Relaxed structures: amorphous Zn70W20Ge10 oxide

A learned potential made each cell by melting and quenching, and DFT then relaxed it at 0 K.

A cell of the glass, with its volume free (Ge4O60W8Zn28), relaxed in r2SCAN+rVV10:
100
Lattice="10.8926 0 0 0 10.8926 0 0 0 10.8926" pbc="T T T"
Zn 5.224 2.712 0.041
O 1.048 2.687 0.11
O 9.561 4.176 0.101
O 3.352 1.775 0.242
Zn 5.491 5.769 0.23
O 6.364 0.983 0.454
Zn 2.258 9.806 0.495
Zn 0.554 4.512 0.689
O 1.03 8.364 0.728
Zn 4.776 0.109 0.907
Zn 2.177 6.858 1.077
O 6.336 7.178 1.292
Zn 8.13 0.529 1.437
O 5.224 4.028 1.385
O 9.845 10.225 1.419
Zn 8.739 3.464 1.6
O 9.239 7.437 1.792
W 2.229 1.952 1.853
O 3.155 10.815 1.912
O 2.127 3.833 2.061
O 0.744 1.196 2.265
O 0.572 5.919 2.254
W 7.702 6.786 2.373
Zn 10.672 8.736 2.401
Zn 3.842 4.83 2.52
O 7.766 4.991 2.471
O 3.303 6.681 2.642
O 7.803 2.187 2.651
O 7.352 10.034 2.672
Zn 6.267 3.36 2.937
O 10.225 3.47 3.019
O 3.116 1.961 3.454
W 0.276 4.867 3.68
O 1.241 8.37 3.792
O 5.299 0.708 3.883
Zn 3.383 10.8 3.906
O 7.391 7.3 4.043
Ge 2.823 7.63 4.044
O 4.995 4.231 4.135
W 6.844 10.796 4.195
O 3.995 8.937 4.258
O 9.871 9.236 4.32
Zn 9.018 2.559 4.37
O 1.683 4.39 4.665
O 10.048 5.746 4.737
Zn 3.418 3.323 4.793
O 8.095 0.919 5
O 1.765 10.723 5.007
Zn 8.484 8.271 5.281
O 6.635 9.507 5.405
W 0.448 9.607 5.433
O 2.869 6.644 5.489
O 7.727 3.658 5.582
Zn 6.231 4.844 5.621
Zn 5.066 8.379 5.726
O 10.318 2.794 5.849
O 5.784 6.669 6.239
O 2.897 2.744 6.52
Zn 9.422 4.562 6.467
O 0.936 8.326 6.542
O 5.464 1.532 6.596
Zn 7.404 2.063 6.649
O 10.408 10.584 6.639
Zn 1.297 6.471 6.799
Zn 1.106 3.404 6.866
Zn 4.111 5.957 6.889
O 8.482 8.251 7.129
O 4.947 4.21 7.201
Zn 10.07 1.504 7.255
O 0.233 5.053 7.351
O 4.4 9.1 7.489
Zn 7.068 7.15 7.641
W 4.416 2.473 7.675
O 7.982 5.46 7.678
O 8.273 0.865 7.883
Zn 8.896 9.873 7.961
O 2.81 6.408 8.18
O 0.667 2.121 8.459
O 3.319 1.205 8.581
O 8.972 3.376 8.61
O 5.678 2.417 9.104
W 5.124 8.98 9.098
O 6.546 10.019 9.124
O 2.923 3.643 9.169
O 5.792 7.317 9.211
W 8.459 4.974 9.387
Zn 7.209 1.049 9.511
Ge 2.608 5.352 9.539
O 10.001 9.377 9.533
Ge 2.044 1.906 9.655
O 9.205 6.537 9.844
Zn 10.22 2.579 9.891
O 6.899 4.808 10.213
O 1.199 0.198 10.341
O 1.091 5.866 10.315
Zn 10.683 7.635 10.26
O 4.061 9.466 10.506
O 9.155 1.074 10.551
Ge 10.372 10.637 10.697
O 3.623 5.954 10.861

A cell of the glass, with its volume free (Ge4O60W8Zn28), relaxed in r2SCAN+rVV10:
100
Lattice="10.8208 0 0 0 10.8208 0 0 0 10.8208" pbc="T T T"
O 4.081 5.612 0.141
O 3.635 0.828 0.229
Zn 3.155 9.723 0.282
O 7.091 4.717 0.748
O 10.112 7.939 0.708
Ge 5.233 1.335 0.814
O 6.049 10.409 0.752
Zn 2.104 1.765 0.961
O 1.846 3.72 1.014
O 4.471 3.209 1.189
Zn 7.872 10.818 1.206
O 6.869 7.602 1.331
W 3.307 4.601 1.537
O 0.582 0.728 1.577
O 8.255 2.006 1.895
O 3.926 8.928 1.859
W 6.774 5.969 2.011
O 2.243 6.142 2.151
Zn 10.3 8.792 2.425
O 5.539 1.207 2.595
Zn 9.852 1.284 2.568
O 5.082 5.827 2.63
O 8.948 10.101 2.638
Zn 5.322 9.919 2.678
O 2.698 1.308 2.958
Zn 2.913 7.817 2.99
O 1.339 9.239 2.966
Zn 0.741 5.641 3.177
O 7.949 5.792 3.319
O 3.353 4.068 3.375
Zn 7.196 2.188 3.523
Zn 4.337 2.356 3.611
W 1.546 0.107 3.678
O 10.461 7.217 3.684
O 0.016 0.841 4.205
O 6.108 3.601 4.259
O 0.386 4.212 4.275
O 6.064 9.619 4.417
Zn 8.082 10.08 4.362
Zn 4.541 5.47 4.579
O 3.308 7.083 4.798
Zn 2.107 3.777 4.928
O 7.681 0.991 5.077
Zn 7.532 4.889 5.09
O 8.388 8.323 5.227
O 2.372 10.589 5.209
O 4.285 1.526 5.397
W 10.014 7.461 5.446
Zn 6.327 7.989 5.395
O 6.119 6.084 5.657
Zn 5.86 0.299 5.819
O 8.566 3.397 5.836
Zn 5.279 3.267 6.02
O 3.637 4.335 5.977
Zn 10.332 4.346 5.956
O 10.789 8.968 6.02
O 1.74 2.26 6.083
O 9.162 5.993 6.12
O 0.881 6.504 6.143
Ge 2.526 7.081 6.391
W 2.945 1.183 6.831
O 9.951 1.144 6.873
W 8.34 1.916 6.945
O 6.359 2.029 6.993
O 5.572 8.204 7.187
O 2.607 8.649 7.19
Zn 0.216 10.426 7.181
O 4.515 10.702 7.305
O 7.739 0.048 7.649
Zn 5.61 6.19 7.577
O 10.709 3.796 7.733
O 3.464 6.3 7.721
O 1.887 0.171 7.849
Ge 4.218 9.07 7.83
Zn 3.355 4.288 7.948
O 3.622 2.272 8.125
O 5.337 4.311 8.368
O 8.353 2.632 8.583
Zn 5.578 2.338 8.712
O 9.929 7.154 8.821
O 10.213 9.744 8.902
Zn 8.112 7.106 9.112
Ge 8.498 10.311 9.087
O 1.967 4.537 9.319
W 0.432 3.618 9.397
O 6.364 6.652 9.396
Zn 3.339 6.795 9.634
O 4.174 8.694 9.609
O 0.883 1.914 9.736
O 7.719 8.939 9.769
W 0.163 8.122 9.995
Zn 5.806 4.904 10.112
O 1.513 7.006 10.081
O 8.914 0.604 10.433
O 6.309 2.097 10.447
O 1.325 9.57 10.441
Zn 0.107 0.31 10.529
O 9.91 4.001 10.536
Zn 5.98 8.562 10.556
Zn 8.285 2.708 10.746

A cell of the glass, with its volume free (Ge4O60W8Zn28), relaxed in r2SCAN+rVV10:
100
Lattice="10.9803 0 0 0 10.9803 0 0 0 10.9803" pbc="T T T"
O 5.478 9.219 0.018
O 6.22 0.634 0.06
W 0.089 2.717 0.242
Zn 10.506 5.592 0.249
O 0.543 9.588 0.204
Ge 4.365 10.595 0.398
O 6.025 6.749 0.644
Zn 7.222 9.811 0.556
O 1.584 1.689 0.696
O 1.02 4.348 0.724
O 8.603 5.006 0.76
W 4.438 7.596 0.845
O 3.19 9.262 0.886
O 9.089 9.81 0.866
O 9.852 2.647 1.543
Zn 7.859 6.904 1.499
O 9.992 7.14 1.598
O 7.074 2.861 1.751
Zn 1.53 9.484 1.849
O 4.336 0.619 1.87
Zn 2.406 4.901 1.901
O 3.505 6.443 1.957
Zn 2.666 1.572 2.311
Zn 6.123 1.302 2.458
W 8.316 3.964 2.487
O 6.979 10.529 2.518
O 4.931 8.564 2.571
Zn 8.961 10.027 2.788
O 2.439 3.33 3.046
O 10.117 4.922 2.954
O 7.314 5.374 3.021
O 7.91 8.238 3.097
O 2.03 10.897 3.146
O 0.527 8.542 3.183
W 10.816 6.863 3.255
O 1.438 5.992 3.471
Ge 6.333 9.073 3.531
Zn 0.524 3.835 3.73
Zn 3.664 10.002 3.732
O 8.502 3.048 3.992
Zn 3.378 6.757 4.006
O 5.264 2.013 4.201
Zn 0.495 0.024 4.262
Zn 3.915 3.514 4.33
O 9.598 10.791 4.386
O 0.215 2.089 4.625
O 4.405 5.276 4.552
Zn 6.199 5.667 4.666
O 5.447 10.219 4.683
O 9.967 6.99 4.793
O 3.157 8.437 4.805
O 6.135 7.725 4.864
Zn 8.089 7.437 5.216
Zn 9.258 1.864 5.308
O 7.439 0.862 5.742
O 0.836 4.189 5.73
W 5.709 1.413 5.898
O 7.713 5.538 5.854
O 1.443 0.466 6.027
O 3.126 2.746 5.965
Zn 4.942 8.726 6.005
Zn 8.611 10.306 6.109
W 1.4 2.461 6.168
Zn 2.185 8.249 6.458
O 4.328 0.542 6.612
O 0.367 8.941 6.58
O 5.857 3.022 6.675
O 8.242 8.605 6.723
O 9.234 3.192 6.904
O 9.929 0.487 7.15
Ge 8.721 4.855 7.091
Zn 0.85 5.55 7.075
O 2.359 6.513 7.269
Ge 0.459 10.557 7.268
Zn 9.875 7.918 7.42
O 10.039 5.981 7.476
O 3.885 8.828 7.546
O 0.997 2.469 7.88
Zn 5.784 4.489 7.977
O 6.297 0.63 8.121
Zn 3.598 10.601 8.193
Zn 9.911 2.077 8.395
O 5.523 6.306 8.356
Zn 3.775 7.038 8.417
O 1.619 10.523 8.538
O 7.727 4.968 8.586
O 9.921 9.386 8.953
O 5.412 3.11 9.441
Zn 6.937 6.865 9.448
W 6.409 1.645 9.544
O 8.112 2.212 9.553
O 10.351 3.845 9.891
O 3.643 0.385 9.991
O 10.679 1.323 10.068
Zn 8.371 4.075 10.124
O 10.822 7.102 10.112
Zn 1.471 0.191 10.305
O 3.614 7.122 10.342
O 8.184 7.839 10.521
W 10.021 8.664 10.554

A cell of the glass, with its volume free (Ge4O60W8Zn28), relaxed in r2SCAN+rVV10:
100
Lattice="10.8708 0 0 0 10.8708 0 0 0 10.8708" pbc="T T T"
O 9.321 4.504 0.031
O 7.031 8.266 0.049
O 5.71 1.206 0.063
W 3.836 1.262 0.141
O 3.665 3.082 0.225
W 10.158 2.768 0.261
O 1.599 5.891 0.397
O 4.332 9.96 0.362
Zn 7.103 2.459 0.563
Zn 0.855 10.503 0.649
O 4.578 5.811 0.706
O 2.432 0.691 1.117
Zn 2.292 4.178 1.112
O 0.618 3.291 1.301
Zn 9.463 5.955 1.264
O 2.089 8.681 1.254
O 8.842 2.312 1.576
O 7.439 10.551 1.617
Ge 1.51 7.095 1.702
O 10.299 10.239 1.944
O 6.232 3.552 1.99
Zn 6.999 7.779 2.051
Zn 3.744 9.452 2.161
O 7.924 6.194 2.318
O 10.763 7.017 2.403
O 4.53 1.483 2.48
Zn 4.51 6.414 2.574
O 3.245 3.936 2.795
O 5.305 8.209 2.772
W 8.754 10.377 2.791
O 2.616 6.629 2.99
W 4.855 3.178 3.055
O 10.797 2.17 3.503
Zn 8.86 2.631 3.469
O 8.403 8.734 3.473
O 5.338 5.209 3.893
Zn 7.522 5.415 3.965
Zn 10.321 8.037 4.013
O 3.539 9.858 4.048
O 8.57 0.709 4.136
Zn 4.114 0.815 4.511
Zn 5.182 8.892 4.648
O 2.197 1.24 4.692
O 8.01 3.733 4.657
Zn 2.054 5.903 4.667
O 5.149 2.595 4.773
O 1.043 4.298 4.847
O 10.785 9.811 4.763
W 0.906 2.531 4.907
Zn 1.798 9.968 4.913
Ge 5.073 5.843 5.607
O 6.877 6.42 5.604
O 9.605 7.129 5.636
O 6.712 9.57 5.743
O 1.47 7.442 5.801
Zn 9.861 0.195 5.912
Zn 6.728 3.228 5.914
O 3.381 5.296 5.861
O 4.573 7.56 5.873
Zn 7.905 8.063 5.935
O 10.529 2.137 6.151
O 4.815 0.253 6.355
O 5.556 4.547 6.849
Ge 0.049 7.156 6.81
O 2.348 2.481 6.979
Zn 3.097 7.899 6.998
O 2.279 9.907 7.006
W 6.541 0.019 7.143
O 8.4 0.005 7.163
Zn 3.565 3.929 7.159
O 6.605 1.878 7.333
Zn 3.246 0.792 7.372
Zn 7.062 5.881 7.569
O 10.615 8.585 7.809
O 0.061 0.44 7.895
O 8.352 4.568 7.851
Zn 0.753 2.314 8.021
O 0.363 5.882 7.984
O 7.915 7.735 8.019
Ge 0.937 9.824 8.196
Zn 7.487 3.111 8.637
O 6.241 10.174 8.729
O 2.936 7.584 8.85
Zn 9.329 0.655 9.023
O 3.379 4.748 9.005
Zn 9.818 4.938 8.979
O 5.773 6.321 9.079
O 3.388 0.968 9.315
Zn 1.819 6.105 9.298
O 0.049 3.336 9.387
W 8.386 8.208 9.7
O 1.413 9.719 9.832
O 8.412 2.066 9.907
O 9.07 9.811 9.862
O 6.112 3.761 9.969
W 4.902 5.082 9.977
Zn 3.128 8.845 10.229
O 9.567 7.068 10.355
O 10.701 1.096 10.66
Zn 6.233 10.169 10.862
